Relaxed structures: I4/mmm OsAl2(101) on C2/m Ga2O3(100)

4 cells of OsAl2(101) on 3 of Ga2O3(100), with [010] along [010]; the film is strained by −1.7% and −3.5% in the plane and +1.7% along its normal. The learned potential PET-MAD placed the film on the substrate, for up to three pairs of terminations. DFT then relaxed up to 6 Å on each side of the interface, with the rest of the substrate held and the rest of the film rigid, and the same atoms of each slab alone.

The interface (64 Al, 48 Ga, 72 O and 32 Os atoms), relaxed in r2SCAN+rVV10:
216
Lattice="3.0397 0 0 0 17.4209 0 0 0 60.48" pbc="T T F"
O 1.518 1.219 6.852
O 1.52 4.522 6.87
O 1.518 7.026 6.852
O 1.52 10.329 6.87
O 1.518 12.833 6.852
O 1.52 16.136 6.87
Ga 3.038 5.777 7.129
Ga 3.038 11.584 7.129
Ga 3.038 17.391 7.129
Ga 1.519 2.866 7.729
Ga 1.519 8.673 7.729
Ga 1.519 14.48 7.729
O 3.039 2.854 8.791
O 3.039 8.661 8.791
O 3.039 14.468 8.791
O 0 5.8 9.019
O 0 11.607 9.019
O 0 17.414 9.019
Ga 1.52 5.769 10.034
Ga 1.52 11.575 10.034
Ga 1.52 17.382 10.034
Ga 3.038 2.958 10.74
Ga 3.038 8.765 10.74
Ga 3.038 14.572 10.74
O 1.519 1.573 10.944
O 1.518 4.153 10.875
O 1.519 7.38 10.944
O 1.518 9.96 10.875
O 1.519 13.187 10.944
O 1.518 15.767 10.875
O 0 2.749 12.763
O 0 8.556 12.763
O 0 14.363 12.763
O 0 0.141 12.851
Ga 1.52 1.353 12.931
O 0 5.948 12.851
Ga 1.52 7.16 12.931
O 0 11.755 12.851
Ga 1.52 12.967 12.931
Ga 0 4.341 13.739
Ga 0 10.148 13.739
Ga 0 15.955 13.739
O 1.52 4.299 14.778
O 1.52 10.106 14.778
O 1.52 15.913 14.778
O 1.52 1.485 14.862
O 1.52 7.292 14.862
O 1.52 13.099 14.862
Ga 0 1.442 15.9
Ga 0 7.249 15.9
Ga 0 13.056 15.9
Ga 1.52 4.431 16.708
Ga 1.52 10.237 16.708
Ga 1.52 16.044 16.708
O 0 5.643 16.788
O 0 11.45 16.788
O 0 17.256 16.788
O 0 3.035 16.876
O 0 8.842 16.876
O 0 14.649 16.876
O 1.52 4.206 18.705
O 1.52 10.013 18.705
O 1.52 15.82 18.705
O 1.52 1.599 18.793
O 1.52 7.405 18.793
O 1.52 13.213 18.793
Ga 0 2.811 18.873
Ga 0 8.618 18.873
Ga 0 14.425 18.873
Ga 1.52 5.799 19.68
Ga 1.52 11.606 19.68
Ga 1.52 17.413 19.68
O 0 5.756 20.719
O 0 11.563 20.719
O 0 17.37 20.719
O 0 2.942 20.803
O 0 8.749 20.803
O 0 14.556 20.803
Ga 1.52 2.9 21.842
Ga 1.52 8.707 21.842
Ga 1.52 14.514 21.842
Ga 0 0.081 22.649
Ga 0 5.888 22.649
Ga 0 11.695 22.649
O 1.52 1.293 22.729
O 1.52 7.1 22.729
O 1.52 12.907 22.729
O 1.52 4.492 22.817
O 1.52 10.299 22.817
O 1.52 16.106 22.817
O 2.972 11.519 24.554
O 2.91 14.592 24.573
Ga 1.466 15.84 24.721
O 0.039 17.261 24.656
O 0.035 5.662 24.757
O 0.101 8.833 24.786
Ga 1.62 10.01 24.775
O 0.042 3.062 24.921
Ga 1.557 4.304 24.94
Ga 2.363 13.003 25.451
Ga 0.065 1.395 25.71
Ga 0.087 7.288 25.819
O 1.666 10.597 26.551
O 0.821 13.212 26.612
O 1.747 15.723 26.622
O 1.587 1.241 26.761
O 1.608 7.234 26.825
O 1.577 4.351 26.993
Ga 0.247 14.988 27.328
Ga 0.158 10.66 27.675
Ga 0.058 4.672 27.985
O 0.128 8.951 28.368
O 0.141 16.817 28.513
Ga 1.648 0.59 28.6
Ga 1.649 7.962 28.924
O 1.668 11.345 28.889
O 0.054 6.209 28.965
O 0.066 14.279 29.077
O 0.1 3.415 29.462
Ga 1.627 13.06 29.892
Al 0.102 15.87 30.102
Al 1.624 2.537 30.174
Al 1.65 10.613 30.619
Al 0.107 6.424 30.728
Os 1.63 8.196 31.643
Os 0.107 3.836 31.767
Os 0.121 12.448 31.823
Os 1.627 16.793 31.778
Al 0.107 1.29 32.569
Al 1.634 14.384 32.636
Al 1.628 5.63 32.695
Al 0.116 9.985 32.68
Al 0.11 7.566 33.612
Al 1.629 3.168 33.674
Al 0.109 16.288 33.722
Al 1.634 11.913 33.761
Os 1.629 0.677 34.693
Os 0.11 4.983 34.701
Os 1.632 9.344 34.714
Os 0.112 13.727 34.707
Al 0.11 2.451 35.711
Al 1.63 6.802 35.675
Al 0.112 11.141 35.722
Al 1.63 15.517 35.716
Al 0.11 0 36.689
Al 1.63 4.355 36.689
Al 0.11 8.71 36.689
Al 1.63 13.065 36.689
Os 1.631 1.759 37.696
Os 0.111 6.114 37.696
Os 1.631 10.469 37.696
Os 0.111 14.824 37.696
Al 0.112 3.52 38.701
Al 1.631 7.875 38.701
Al 0.112 12.23 38.701
Al 1.631 16.585 38.701
Al 0.11 1.099 39.682
Al 1.63 5.454 39.682
Al 0.11 9.81 39.682
Al 1.63 14.165 39.682
Os 1.631 2.858 40.689
Os 0.111 7.213 40.689
Os 1.631 11.569 40.689
Os 0.111 15.924 40.689
Al 1.631 0.264 41.694
Al 0.112 4.619 41.694
Al 1.631 8.974 41.694
Al 0.112 13.33 41.694
Al 0.11 2.199 42.675
Al 1.63 6.554 42.675
Al 0.11 10.909 42.675
Al 1.63 15.264 42.675
Os 1.631 3.958 43.681
Os 0.111 8.313 43.681
Os 1.631 12.668 43.681
Os 0.111 17.024 43.681
Al 1.631 1.363 44.687
Al 0.112 5.719 44.687
Al 1.631 10.074 44.687
Al 0.112 14.429 44.687
Al 0.11 3.298 45.668
Al 1.63 7.654 45.668
Al 0.11 12.009 45.668
Al 1.63 16.364 45.668
Os 0.111 0.702 46.674
Os 1.631 5.058 46.674
Os 0.111 9.413 46.674
Os 1.631 13.768 46.674
Al 1.631 2.463 47.679
Al 0.112 6.818 47.679
Al 1.631 11.174 47.679
Al 0.112 15.529 47.679
Al 1.63 0.032 48.673
Al 0.11 4.387 48.673
Al 1.63 8.742 48.673
Al 0.11 13.097 48.673
Os 0.112 1.837 49.644
Os 1.632 6.192 49.644
Os 0.112 10.547 49.644
Os 1.632 14.902 49.644
Al 1.632 3.633 50.732
Al 0.112 7.988 50.732
Al 1.632 12.343 50.732
Al 0.112 16.699 50.732
Al 1.631 1.212 51.681
Al 0.111 5.567 51.681
Al 1.631 9.922 51.681
Al 0.111 14.277 51.681
Os 0.112 3.017 52.627
Os 1.632 7.372 52.627
Os 0.112 11.727 52.627
Os 1.632 16.083 52.627
Al 0.113 0.391 53.674
Al 1.633 4.746 53.674
Al 0.113 9.102 53.674
Al 1.633 13.457 53.674

The strained slab of I4/mmm OsAl2(101) alone (64 Al and 32 Os atoms), relaxed in r2SCAN+rVV10:
96
Lattice="3.0397 0 0 0 17.4209 0 0 0 36" pbc="T T F"
Al 1.622 2.082 6.53
Al 0.102 6.438 6.53
Al 1.622 10.793 6.53
Al 0.102 15.148 6.53
Os 0.102 3.827 7.534
Os 1.622 8.182 7.534
Os 0.102 12.537 7.534
Os 1.622 16.892 7.534
Al 0.102 1.273 8.498
Al 1.622 5.628 8.498
Al 0.102 9.983 8.498
Al 1.622 14.339 8.498
Al 1.622 3.216 9.469
Al 0.102 7.571 9.469
Al 1.622 11.926 9.469
Al 0.102 16.281 9.469
Os 1.622 0.673 10.532
Os 0.102 5.029 10.532
Os 1.622 9.384 10.532
Os 0.102 13.739 10.532
Al 0.102 2.478 11.511
Al 1.622 6.833 11.511
Al 0.102 11.188 11.511
Al 1.622 15.543 11.511
Al 0.101 0.023 12.504
Al 1.621 4.378 12.504
Al 0.101 8.733 12.504
Al 1.621 13.089 12.504
Os 1.622 1.782 13.511
Os 0.103 6.137 13.511
Os 1.622 10.493 13.511
Os 0.103 14.848 13.511
Al 0.103 3.543 14.516
Al 1.623 7.898 14.516
Al 0.103 12.253 14.516
Al 1.623 16.609 14.516
Al 0.101 1.123 15.497
Al 1.621 5.478 15.497
Al 0.101 9.833 15.497
Al 1.621 14.188 15.497
Os 1.622 2.882 16.504
Os 0.103 7.237 16.504
Os 1.622 11.592 16.504
Os 0.103 15.947 16.504
Al 1.623 0.287 17.509
Al 0.103 4.643 17.509
Al 1.623 8.998 17.509
Al 0.103 13.353 17.509
Al 0.101 2.222 18.49
Al 1.621 6.577 18.49
Al 0.101 10.933 18.49
Al 1.621 15.288 18.49
Os 1.622 3.981 19.497
Os 0.103 8.336 19.497
Os 1.622 12.692 19.497
Os 0.103 17.047 19.497
Al 1.623 1.387 20.502
Al 0.103 5.742 20.502
Al 1.623 10.097 20.502
Al 0.103 14.453 20.502
Al 0.101 3.322 21.483
Al 1.621 7.677 21.483
Al 0.101 12.032 21.483
Al 1.621 16.387 21.483
Os 0.103 0.726 22.489
Os 1.622 5.081 22.489
Os 0.103 9.436 22.489
Os 1.622 13.791 22.489
Al 1.623 2.486 23.495
Al 0.103 6.842 23.495
Al 1.623 11.197 23.495
Al 0.103 15.552 23.495
Al 1.622 0.055 24.488
Al 0.102 4.41 24.488
Al 1.622 8.765 24.488
Al 0.102 13.121 24.488
Os 0.104 1.86 25.459
Os 1.623 6.215 25.459
Os 0.104 10.57 25.459
Os 1.623 14.926 25.459
Al 1.623 3.656 26.547
Al 0.104 8.012 26.547
Al 1.623 12.367 26.547
Al 0.104 16.722 26.547
Al 1.622 1.235 27.496
Al 0.103 5.59 27.496
Al 1.622 9.946 27.496
Al 0.103 14.301 27.496
Os 0.103 3.041 28.442
Os 1.623 7.396 28.442
Os 0.103 11.751 28.442
Os 1.623 16.106 28.442
Al 0.104 0.415 29.489
Al 1.624 4.77 29.489
Al 0.104 9.125 29.489
Al 1.624 13.48 29.489
